Relaxed structures from a DFT study of the reaction O-Hf(NEtMe)3* + H → O-Hf(NEtMe)2* + HNEtMe (ligand's removal by a hydrogen atom; following O-H* + Hf(NEtMe)4 → O-Hf(NEtMe)3* + HNEtMe; the grafted Hf is bonded to one O and one OH of the surface) on α-cristobalite SiO2(101) with 4.9 single silanols per nm²

They can include metastable forms and reference structures, such as a clean host or a free molecule. Learned potentials proposed many of the starting structures, and made any amorphous part.

A slab (C6H31HfN2O64Si32, net moment 1 μB), relaxed in r2SCAN+rVV10 with the first 40 atoms held:
136
Lattice="12.8567 0 0 -2.0524 12.6918 0 0 0 25" pbc="T T F"
H 7.08 2.814 6
H 3.353 5.987 6
H -0.375 9.16 6
H 8.755 12.333 6
H 1.73 0.184 6.474
H 10.859 3.357 6.474
H 7.132 6.53 6.474
H 3.405 9.703 6.474
O 5.86 1.102 7.332
O 2.133 4.275 7.332
O 11.262 7.448 7.332
O 7.535 10.621 7.332
Si 6.589 2.542 7.355
Si 2.862 5.715 7.355
Si -0.866 8.888 7.355
Si 8.264 12.061 7.355
Si 2.254 0.295 7.843
O 9.267 0.518 7.774
Si 11.383 3.467 7.843
O 5.539 3.691 7.774
Si 7.656 6.64 7.843
O 1.812 6.864 7.774
Si 3.929 9.813 7.843
O 10.941 10.037 7.774
O 0 2.816 7.898
O 9.129 5.989 7.898
O 5.402 9.162 7.898
O 1.675 12.335 7.898
Si 5.232 0.017 8.345
O 2.383 1.84 8.29
Si 1.505 3.19 8.345
O 11.512 5.013 8.29
Si 10.634 6.363 8.345
O 7.785 8.186 8.29
Si 6.907 9.536 8.345
O 4.058 11.358 8.29
O 7.806 2.577 8.414
O 4.078 5.75 8.414
O 0.351 8.923 8.414
O 9.481 12.096 8.414
Si 9.107 1.719 8.855
O 10.407 2.677 8.865
Si 5.376 4.892 8.858
O 6.68 5.847 8.864
Si 1.65 8.063 8.851
O 2.953 9.02 8.864
Si 10.781 11.238 8.855
O -0.776 12.195 8.862
O 5.215 0.673 9.824
O 1.511 3.856 9.806
O 10.651 7.001 9.826
O 6.948 10.18 9.82
O 1.458 7.469 10.34
O 8.934 1.15 10.363
O 5.185 4.339 10.367
O 10.597 10.666 10.356
O 0.075 2.188 11.238
Si 0.84 3.619 11.245
O 9.182 5.351 11.249
O 5.463 8.514 11.207
Si 6.259 9.924 11.246
O 1.688 11.721 11.23
Si 4.532 0.439 11.269
Si 9.973 6.767 11.265
O -0.197 4.816 11.57
O 8.959 7.982 11.588
O 5.234 11.134 11.56
O 3.555 1.657 11.665
Si 9.395 1.366 11.904
Si 5.639 4.548 11.911
Si 1.915 7.709 11.875
Si 11.065 10.882 11.896
O 3.391 7.111 12.147
O 10.87 0.79 12.191
O 7.112 3.945 12.165
O 2.035 9.276 12.212
O -0.331 10.267 12.169
O 9.471 2.929 12.288
O 2.013 3.689 12.344
O 5.764 6.117 12.29
O -1.683 12.451 12.261
O 5.733 0.426 12.37
Si 12.43 1.156 12.393
Si 8.659 4.319 12.393
O 11.123 6.792 12.403
Si 4.935 7.496 12.363
O 7.397 9.951 12.395
Si 1.224 10.668 12.392
Si -0.406 5.925 12.734
Si 8.732 9.098 12.742
Si 5.006 12.268 12.683
O 8.338 0.543 12.831
Si 3.294 2.801 12.798
O 0.863 6.925 12.825
O 9.991 10.106 12.834
O 4.592 3.774 12.868
O -0.149 1.846 13.843
O 5.172 8.242 13.803
O 1.579 11.306 13.809
O 8.901 5.013 13.851
H 0.79 1.891 14.103
O -0.738 5.184 14.148
H 4.963 10.525 14.144
O 4.65 11.446 14.092
O 2.813 2.191 14.202
H 9.81 4.97 14.179
H 6.073 8.173 14.152
O 8.385 8.365 14.156
H -0.369 4.304 14.283
H 8.742 7.481 14.294
H 3.297 1.589 14.87
H -0.581 12.347 15.006
Hf 2.728 11.92 15.316
H 3.214 9.115 15.547
C -0.503 12.171 16.079
N 3.689 0.745 16.242
H -0.028 11.194 16.222
H -1.513 12.112 16.488
H 5.408 1.914 16.582
C 3.462 9.319 16.6
H 1.79 1.535 16.665
H 4.486 8.937 16.741
C 2.331 0.582 16.77
H 3.88 2.771 16.836
N 3.44 10.759 16.806
C 4.39 1.805 16.963
H 2.526 7.472 17.223
H 1.477 8.893 17.345
C 2.498 8.532 17.482
H 2.385 0.379 17.849
H 4.441 1.595 18.04
C 3.918 11.189 18.103
H 3.959 12.28 18.148
H 4.932 10.814 18.3
H 2.755 8.624 18.538
H 3.273 10.851 18.925

A slab (C6H31HfN2O64Si32, net moment 1 μB), relaxed in r2SCAN+rVV10 with the first 40 atoms held:
136
Lattice="12.8567 0 0 -2.0524 12.6918 0 0 0 25" pbc="T T F"
H 7.08 2.814 6
H 3.353 5.987 6
H -0.375 9.16 6
H 8.755 12.333 6
H 1.73 0.184 6.474
H 10.859 3.357 6.474
H 7.132 6.53 6.474
H 3.405 9.703 6.474
O 5.86 1.102 7.332
O 2.133 4.275 7.332
O 11.262 7.448 7.332
O 7.535 10.621 7.332
Si 6.589 2.542 7.355
Si 2.862 5.715 7.355
Si -0.866 8.888 7.355
Si 8.264 12.061 7.355
Si 2.254 0.295 7.843
O 9.267 0.518 7.774
Si 11.383 3.467 7.843
O 5.539 3.691 7.774
Si 7.656 6.64 7.843
O 1.812 6.864 7.774
Si 3.929 9.813 7.843
O 10.941 10.037 7.774
O 0 2.816 7.898
O 9.129 5.989 7.898
O 5.402 9.162 7.898
O 1.675 12.335 7.898
Si 5.232 0.017 8.345
O 2.383 1.84 8.29
Si 1.505 3.19 8.345
O 11.512 5.013 8.29
Si 10.634 6.363 8.345
O 7.785 8.186 8.29
Si 6.907 9.536 8.345
O 4.058 11.358 8.29
O 7.806 2.577 8.414
O 4.078 5.75 8.414
O 0.351 8.923 8.414
O 9.481 12.096 8.414
Si 1.65 8.063 8.848
Si 9.111 1.721 8.855
O 10.405 2.682 8.863
Si 5.374 4.89 8.866
O 6.679 5.846 8.862
O 2.952 9.021 8.864
Si 10.78 11.237 8.853
O -0.775 12.191 8.862
O 5.228 0.666 9.826
O 1.503 3.873 9.794
O 10.642 7.003 9.827
O 6.949 10.173 9.823
O 1.457 7.467 10.336
O 10.576 10.657 10.348
O 8.971 1.153 10.369
O 5.176 4.354 10.38
O 0.059 2.234 11.247
Si 0.843 3.659 11.243
O 9.123 5.389 11.244
O 5.435 8.53 11.221
Si 6.244 9.932 11.241
O 1.633 11.774 11.224
Si 4.497 0.487 11.258
Si 9.945 6.785 11.259
O -0.201 4.866 11.54
O 5.229 11.159 11.529
O 3.557 1.731 11.608
O 8.945 8.017 11.575
Si 9.409 1.406 11.913
Si 5.585 4.553 11.941
Si 1.886 7.74 11.871
Si 11.031 10.904 11.884
O 7.072 3.971 12.2
O 3.355 7.152 12.188
O 2.01 9.319 12.164
O -0.369 10.278 12.168
O -1.706 12.472 12.217
O 10.879 0.864 12.276
O 9.441 2.974 12.275
O 2.013 3.754 12.329
O 5.715 6.132 12.316
O 5.694 0.414 12.38
Si 12.461 1.201 12.421
Si 8.617 4.355 12.393
O 11.082 6.793 12.411
Si 4.904 7.518 12.381
O 7.367 9.966 12.405
Si 1.181 10.696 12.356
Si 5.004 12.3 12.638
Si -0.425 5.949 12.721
Si 8.711 9.119 12.739
O 8.323 0.58 12.813
Si 3.238 2.789 12.844
O 0.816 6.986 12.824
O 9.957 10.142 12.837
O 4.552 3.78 12.899
O 5.15 8.29 13.816
O 1.543 11.306 13.794
O -0.005 1.848 13.856
O 8.884 5.049 13.851
H 0.976 1.919 14.028
O -0.732 5.189 14.131
H 4.947 10.508 14.062
O 4.687 11.451 14.06
O 2.768 2.074 14.159
H 9.802 5.007 14.154
H 6.056 8.218 14.152
O 8.372 8.372 14.15
H -0.317 4.327 14.265
H 8.7 7.471 14.255
Hf 2.797 11.874 15.185
H -0.816 12.457 15.154
H 2.549 8.572 15.273
H 3.235 1.256 15.357
H -0.042 11.046 15.879
C -0.546 11.988 16.102
N 3.574 0.692 16.217
C 2.239 8.618 16.32
H 1.26 9.102 16.364
H 5.15 2.062 16.464
H -1.466 11.754 16.64
H 2.124 7.594 16.677
N 3.439 10.724 16.688
C 2.368 0.221 16.94
H 4.636 12.45 16.861
C 4.32 1.658 17.044
H 4.227 8.838 17.11
H 1.786 1.104 17.234
C 3.262 9.366 17.154
H 5.488 10.946 17.219
H 3.666 2.484 17.343
C 4.519 11.451 17.33
H 4.707 1.173 17.942
H 0.642 12.416 17.859
H 2.961 9.367 18.213
H 4.335 11.626 18.398

A slab (C6H31HfN2O64Si32, net moment 1 μB), relaxed in r2SCAN+rVV10 with the first 40 atoms held:
136
Lattice="12.8567 0 0 -2.0524 12.6918 0 0 0 25" pbc="T T F"
H 7.08 2.814 6
H 3.353 5.987 6
H -0.375 9.16 6
H 8.755 12.333 6
H 1.73 0.184 6.474
H 10.859 3.357 6.474
H 7.132 6.53 6.474
H 3.405 9.703 6.474
O 5.86 1.102 7.332
O 2.133 4.275 7.332
O 11.262 7.448 7.332
O 7.535 10.621 7.332
Si 6.589 2.542 7.355
Si 2.862 5.715 7.355
Si -0.866 8.888 7.355
Si 8.264 12.061 7.355
Si 2.254 0.295 7.843
O 9.267 0.518 7.774
Si 11.383 3.467 7.843
O 5.539 3.691 7.774
Si 7.656 6.64 7.843
O 1.812 6.864 7.774
Si 3.929 9.813 7.843
O 10.941 10.037 7.774
O 0 2.816 7.898
O 9.129 5.989 7.898
O 5.402 9.162 7.898
O 1.675 12.335 7.898
Si 5.232 0.017 8.345
O 2.383 1.84 8.29
Si 1.505 3.19 8.345
O 11.512 5.013 8.29
Si 10.634 6.363 8.345
O 7.785 8.186 8.29
Si 6.907 9.536 8.345
O 4.058 11.358 8.29
O 7.806 2.577 8.414
O 4.078 5.75 8.414
O 0.351 8.923 8.414
O 9.481 12.096 8.414
Si 1.65 8.064 8.848
Si 9.11 1.721 8.856
O 10.405 2.681 8.863
Si 5.374 4.891 8.866
O 6.68 5.846 8.862
O 2.953 9.021 8.864
Si 10.78 11.237 8.853
O -0.776 12.193 8.862
O 5.226 0.66 9.829
O 1.498 3.875 9.792
O 10.642 7.001 9.828
O 6.953 10.177 9.82
O 1.455 7.475 10.339
O 10.585 10.653 10.348
O 8.968 1.151 10.369
O 5.177 4.36 10.382
Si 0.835 3.667 11.24
O 5.434 8.534 11.211
Si 6.242 9.935 11.234
O 1.623 11.786 11.248
Si 4.496 0.492 11.262
O 0.05 2.244 11.253
O 9.122 5.391 11.25
Si 9.943 6.789 11.26
O -0.206 4.877 11.535
O 5.224 11.162 11.516
O 3.565 1.747 11.599
O 8.943 8.023 11.569
Si 9.404 1.403 11.913
Si 5.584 4.563 11.944
Si 1.884 7.751 11.874
Si 11.032 10.907 11.886
O 7.068 3.978 12.208
O 3.354 7.162 12.186
O 2.007 9.328 12.173
O -0.37 10.285 12.19
O -1.709 12.478 12.206
O 10.874 0.864 12.278
O 9.431 2.971 12.274
O 2.008 3.766 12.324
O 5.714 6.142 12.32
O 5.694 0.417 12.384
Si 12.456 1.203 12.421
Si 8.615 4.356 12.398
O 11.077 6.8 12.415
Si 4.902 7.528 12.378
O 7.362 9.971 12.401
Si 1.179 10.705 12.382
Si 5 12.293 12.635
Si -0.427 5.957 12.72
Si 8.707 9.125 12.732
O 8.319 0.572 12.815
Si 3.235 2.802 12.831
O 0.814 6.993 12.824
O 9.951 10.148 12.833
O 4.547 3.793 12.901
O 5.153 8.312 13.806
O 1.547 11.305 13.823
O -0.01 1.84 13.861
O 8.888 5.042 13.858
H 0.97 1.908 14.032
H 4.928 10.472 14.025
O 4.683 11.421 14.046
O 2.762 2.082 14.144
H 9.811 5.015 14.147
O -0.734 5.193 14.128
H 6.06 8.238 14.14
O 8.365 8.374 14.142
H -0.312 4.335 14.265
H 8.709 7.48 14.255
Hf 2.831 11.884 15.196
H 3.347 1.339 15.291
H -0.624 12.418 15.411
H 5.342 2.254 16.093
N 3.776 0.855 16.171
H 0.266 11.153 16.271
C -0.276 12.097 16.394
H 4.72 12.485 16.695
C 4.587 1.913 16.8
H 2.464 8.994 16.773
N 3.477 10.81 16.755
C 2.641 0.472 17.04
H -1.147 11.893 17.016
H 3.951 2.763 17.069
H 5.556 10.992 17.087
H 2.043 1.37 17.239
H 4.167 8.879 17.244
C 3.263 9.5 17.319
C 4.621 11.54 17.281
H 5.078 1.541 17.701
H 3.042 0.122 17.996
H 2.974 9.54 18.376
C 4.528 11.898 18.759
H 3.585 12.402 18.977
H 5.35 12.553 19.051
H 4.58 11.002 19.378

A slab (C6H31HfN2O64Si32, net moment 1 μB), relaxed in r2SCAN+rVV10 with the first 40 atoms held:
136
Lattice="12.8567 0 0 -2.0524 12.6918 0 0 0 27.5" pbc="T T F"
H 7.08 2.814 6
H 3.353 5.987 6
H -0.375 9.16 6
H 8.755 12.333 6
H 1.73 0.184 6.474
H 10.859 3.357 6.474
H 7.132 6.53 6.474
H 3.405 9.703 6.474
O 5.86 1.102 7.332
O 2.133 4.275 7.332
O 11.262 7.448 7.332
O 7.535 10.621 7.332
Si 6.589 2.542 7.355
Si 2.862 5.715 7.355
Si -0.866 8.888 7.355
Si 8.264 12.061 7.355
Si 2.254 0.295 7.843
O 9.267 0.518 7.773
Si 11.383 3.467 7.843
O 5.539 3.691 7.773
Si 7.656 6.64 7.843
O 1.812 6.864 7.773
Si 3.929 9.813 7.843
O 10.941 10.037 7.773
O 0 2.816 7.898
O 9.129 5.989 7.898
O 5.402 9.162 7.898
O 1.675 12.335 7.898
Si 5.232 0.017 8.345
O 2.383 1.84 8.29
Si 1.505 3.19 8.345
O 11.512 5.013 8.29
Si 10.634 6.363 8.345
O 7.785 8.186 8.29
Si 6.907 9.536 8.345
O 4.058 11.358 8.29
O 7.806 2.577 8.414
O 4.078 5.75 8.414
O 0.351 8.923 8.414
O 9.481 12.096 8.414
Si 1.65 8.063 8.848
Si 9.111 1.721 8.855
O 10.405 2.681 8.864
Si 5.374 4.891 8.866
O 6.68 5.846 8.862
O 2.952 9.021 8.864
Si 10.78 11.237 8.853
O -0.775 12.192 8.862
O 5.227 0.66 9.829
O 1.499 3.874 9.792
O 10.643 7.002 9.828
O 6.948 10.177 9.822
O 1.454 7.471 10.337
O 10.582 10.654 10.347
O 8.969 1.151 10.369
O 5.177 4.359 10.382
Si 0.838 3.663 11.241
O 9.124 5.388 11.247
O 5.435 8.527 11.21
Si 6.242 9.93 11.237
O 1.628 11.779 11.244
Si 4.497 0.488 11.262
O 0.057 2.238 11.252
Si 9.945 6.785 11.259
O -0.207 4.869 11.536
O 5.221 11.154 11.53
O 3.562 1.739 11.604
O 8.944 8.018 11.57
Si 9.408 1.403 11.913
Si 5.586 4.559 11.943
Si 1.885 7.743 11.871
Si 11.031 10.904 11.885
O 7.071 3.974 12.204
O 3.355 7.154 12.181
O 2.008 9.321 12.169
O -0.37 10.279 12.181
O -1.706 12.473 12.211
O 10.878 0.863 12.277
O 9.436 2.97 12.276
O 2.012 3.764 12.323
O 5.716 6.137 12.322
O 5.695 0.415 12.385
Si 12.46 1.201 12.422
Si 8.617 4.355 12.396
O 11.079 6.796 12.414
Si 4.903 7.522 12.377
O 7.363 9.965 12.402
Si 1.18 10.697 12.374
Si 5.003 12.295 12.639
Si -0.427 5.951 12.72
Si 8.709 9.119 12.734
O 8.322 0.573 12.814
Si 3.236 2.798 12.835
O 0.815 6.986 12.822
O 9.953 10.143 12.833
O 4.551 3.786 12.9
O 5.149 8.306 13.806
O 1.542 11.296 13.817
O -0.007 1.84 13.86
O 8.888 5.045 13.854
H 0.974 1.911 14.031
O 2.76 2.082 14.149
H 9.809 5.01 14.149
O -0.733 5.188 14.129
H 6.053 8.226 14.146
O 8.373 8.369 14.144
H 4.939 10.497 14.054
O 4.687 11.442 14.063
H 8.705 7.469 14.249
H -0.313 4.33 14.264
Hf 2.813 11.892 15.19
H 3.289 1.319 15.325
H -0.702 12.382 15.31
H 0.166 11.078 16.13
N 3.681 0.794 16.192
H 5.257 2.186 16.272
C -0.377 12.016 16.285
H 4.74 12.511 16.734
H 2.467 9.034 16.751
N 3.443 10.852 16.774
C 4.469 1.803 16.922
H -1.265 11.786 16.876
C 2.521 0.358 17.003
H 1.915 1.242 17.235
H 3.828 2.637 17.222
H 5.506 11.012 17.265
C 4.572 11.586 17.323
H 4.095 8.97 17.414
C 3.173 9.57 17.392
H 4.918 1.365 17.816
H 0.847 12.652 17.95
H 4.421 11.909 18.36
C 2.6 9.676 18.801
H 1.663 10.236 18.789
H 2.399 8.683 19.207
H 3.29 10.178 19.481

A slab (C6H31HfN2O64Si32, net moment 1 μB), relaxed in r2SCAN+rVV10 with the first 40 atoms held:
136
Lattice="12.8567 0 0 -2.0524 12.6918 0 0 0 27.5" pbc="T T F"
H 7.08 2.814 6
H 3.353 5.987 6
H -0.375 9.16 6
H 8.755 12.333 6
H 1.73 0.184 6.474
H 10.859 3.357 6.474
H 7.132 6.53 6.474
H 3.405 9.703 6.474
O 5.86 1.102 7.332
O 2.133 4.275 7.332
O 11.262 7.448 7.332
O 7.535 10.621 7.332
Si 6.589 2.542 7.355
Si 2.862 5.715 7.355
Si -0.866 8.888 7.355
Si 8.264 12.061 7.355
Si 2.254 0.295 7.843
O 9.267 0.518 7.773
Si 11.383 3.467 7.843
O 5.539 3.691 7.773
Si 7.656 6.64 7.843
O 1.812 6.864 7.773
Si 3.929 9.813 7.843
O 10.941 10.037 7.773
O 0 2.816 7.898
O 9.129 5.989 7.898
O 5.402 9.162 7.898
O 1.675 12.335 7.898
Si 5.232 0.017 8.345
O 2.383 1.84 8.29
Si 1.505 3.19 8.345
O 11.512 5.013 8.29
Si 10.634 6.363 8.345
O 7.785 8.186 8.29
Si 6.907 9.536 8.345
O 4.058 11.358 8.29
O 7.806 2.577 8.414
O 4.078 5.75 8.414
O 0.351 8.923 8.414
O 9.481 12.096 8.414
Si 1.65 8.063 8.848
Si 9.111 1.721 8.855
O 10.405 2.682 8.863
Si 5.374 4.89 8.866
O 6.679 5.846 8.862
O 2.952 9.021 8.864
Si 10.78 11.237 8.853
O -0.775 12.191 8.862
O 5.228 0.666 9.827
O 1.502 3.873 9.793
O 10.643 7.002 9.827
O 6.947 10.174 9.823
O 1.457 7.466 10.336
O 10.576 10.657 10.348
O 8.97 1.153 10.368
O 5.176 4.355 10.38
O 0.059 2.234 11.246
Si 0.843 3.659 11.242
O 9.123 5.389 11.243
O 5.435 8.527 11.22
Si 6.243 9.929 11.241
O 1.632 11.774 11.222
Si 4.497 0.486 11.257
Si 9.945 6.785 11.259
O -0.202 4.865 11.54
O 5.227 11.156 11.533
O 3.556 1.73 11.608
O 8.946 8.018 11.573
Si 9.409 1.406 11.912
Si 5.585 4.551 11.942
Si 1.885 7.74 11.871
Si 11.03 10.903 11.884
O 7.072 3.969 12.199
O 3.354 7.152 12.189
O 2.009 9.319 12.163
O -0.37 10.276 12.166
O -1.707 12.471 12.218
O 10.878 0.864 12.275
O 9.441 2.974 12.275
O 2.013 3.754 12.329
O 5.715 6.13 12.318
O 5.692 0.413 12.381
Si 12.46 1.201 12.42
Si 8.616 4.355 12.393
O 11.082 6.793 12.412
Si 4.904 7.516 12.382
O 7.366 9.964 12.405
Si 1.18 10.695 12.354
Si 5.003 12.3 12.638
Si -0.426 5.948 12.722
Si 8.711 9.117 12.739
O 8.322 0.58 12.811
Si 3.237 2.788 12.843
O 0.815 6.986 12.823
O 9.956 10.141 12.837
O 4.552 3.778 12.899
O 5.151 8.288 13.816
O 1.542 11.305 13.792
O -0.006 1.849 13.855
O 8.883 5.049 13.85
H 0.975 1.919 14.027
O -0.732 5.188 14.131
O 8.373 8.368 14.149
H 4.95 10.515 14.068
O 4.686 11.456 14.064
O 2.766 2.074 14.159
H 9.801 5.007 14.154
H 6.057 8.214 14.152
H -0.319 4.326 14.264
H 8.702 7.466 14.251
H -0.825 12.455 15.146
Hf 2.792 11.875 15.184
H 2.552 8.575 15.252
H 3.227 1.253 15.358
H -0.052 11.041 15.865
C -0.556 11.982 16.091
N 3.564 0.688 16.218
C 2.234 8.615 16.298
H 1.254 9.096 16.339
H 5.139 2.058 16.475
H 2.12 7.589 16.649
H -1.476 11.747 16.627
N 3.428 10.722 16.686
C 2.356 0.212 16.935
H 4.621 12.448 16.881
C 4.307 1.651 17.049
H 4.217 8.834 17.101
C 3.251 9.361 17.143
H 1.774 1.093 17.232
H 5.471 10.943 17.24
H 3.651 2.474 17.35
C 4.5 11.447 17.344
H 4.691 1.163 17.947
H 0.629 12.403 17.852
H 2.944 9.354 18.2
H 4.304 11.615 18.41

A slab (C6H31HfN2O64Si32, net moment 1 μB), relaxed in r2SCAN+rVV10 with the first 40 atoms held:
136
Lattice="12.8567 0 0 -2.0524 12.6918 0 0 0 27.5" pbc="T T F"
H 7.08 2.814 6
H 3.353 5.987 6
H -0.375 9.16 6
H 8.755 12.333 6
H 1.73 0.184 6.474
H 10.859 3.357 6.474
H 7.132 6.53 6.474
H 3.405 9.703 6.474
O 5.86 1.102 7.332
O 2.133 4.275 7.332
O 11.262 7.448 7.332
O 7.535 10.621 7.332
Si 6.589 2.542 7.355
Si 2.862 5.715 7.355
Si -0.866 8.888 7.355
Si 8.264 12.061 7.355
Si 2.254 0.295 7.843
O 9.267 0.518 7.773
Si 11.383 3.467 7.843
O 5.539 3.691 7.773
Si 7.656 6.64 7.843
O 1.812 6.864 7.773
Si 3.929 9.813 7.843
O 10.941 10.037 7.773
O 0 2.816 7.898
O 9.129 5.989 7.898
O 5.402 9.162 7.898
O 1.675 12.335 7.898
Si 5.232 0.017 8.345
O 2.383 1.84 8.29
Si 1.505 3.19 8.345
O 11.512 5.013 8.29
Si 10.634 6.363 8.345
O 7.785 8.186 8.29
Si 6.907 9.536 8.345
O 4.058 11.358 8.29
O 7.806 2.577 8.414
O 4.078 5.75 8.414
O 0.351 8.923 8.414
O 9.481 12.096 8.414
Si 1.65 8.064 8.848
Si 9.11 1.721 8.856
O 10.405 2.681 8.863
Si 5.374 4.891 8.866
O 6.68 5.846 8.862
O 2.953 9.021 8.864
Si 10.78 11.237 8.853
O -0.776 12.193 8.862
O 5.225 0.661 9.828
O 1.499 3.875 9.792
O 10.641 7.002 9.827
O 6.951 10.178 9.82
O 1.455 7.474 10.339
O 10.586 10.653 10.348
O 8.967 1.151 10.369
O 5.178 4.36 10.382
Si 0.835 3.667 11.24
O 5.433 8.534 11.209
Si 6.241 9.935 11.235
O 1.624 11.786 11.249
Si 4.497 0.492 11.262
O 0.051 2.244 11.252
O 9.124 5.391 11.251
Si 9.944 6.789 11.26
O -0.206 4.876 11.535
O 5.223 11.161 11.519
O 3.565 1.747 11.599
O 8.943 8.022 11.57
Si 9.404 1.402 11.914
Si 5.585 4.564 11.944
Si 1.884 7.75 11.874
Si 11.033 10.908 11.886
O 7.069 3.98 12.21
O 3.354 7.161 12.185
O 2.006 9.327 12.172
O -0.37 10.286 12.192
O -1.708 12.478 12.207
O 10.875 0.864 12.278
O 9.431 2.97 12.275
O 2.009 3.766 12.323
O 5.715 6.142 12.319
O 5.696 0.419 12.383
Si 12.456 1.204 12.421
Si 8.617 4.356 12.399
O 11.08 6.802 12.413
Si 4.902 7.528 12.376
O 7.361 9.97 12.401
Si 1.181 10.704 12.383
Si 5 12.294 12.638
Si -0.427 5.957 12.719
Si 8.707 9.125 12.734
O 8.32 0.572 12.817
Si 3.235 2.802 12.831
O 0.815 6.991 12.825
O 9.951 10.149 12.833
O 4.548 3.793 12.901
O 5.153 8.312 13.805
O 1.551 11.304 13.824
O -0.01 1.842 13.86
O 8.891 5.043 13.858
H 0.97 1.91 14.031
H 4.929 10.476 14.031
O 2.762 2.082 14.143
O -0.737 5.192 14.127
H 6.059 8.237 14.14
O 8.367 8.377 14.144
O 4.684 11.424 14.05
H 9.813 5.008 14.151
H -0.316 4.334 14.264
H 8.709 7.482 14.259
Hf 2.83 11.887 15.2
H 3.34 1.336 15.292
H -0.632 12.413 15.393
H 5.332 2.247 16.116
N 3.763 0.85 16.174
H 0.254 11.146 16.255
C -0.29 12.089 16.377
H 4.717 12.503 16.67
C 4.566 1.908 16.812
H 2.483 8.999 16.804
N 3.49 10.818 16.756
C 2.621 0.463 17.032
H 5.573 11.018 17.049
H -1.165 11.882 16.994
H 3.927 2.759 17.071
H 2.021 1.359 17.23
H 4.195 8.892 17.241
C 3.291 9.51 17.331
C 4.636 11.558 17.26
H 5.043 1.537 17.721
H 3.015 0.111 17.991
H 3.023 9.556 18.394
C 4.568 11.919 18.738
H 3.622 12.41 18.973
H 5.386 12.588 19.012
H 4.646 11.026 19.36
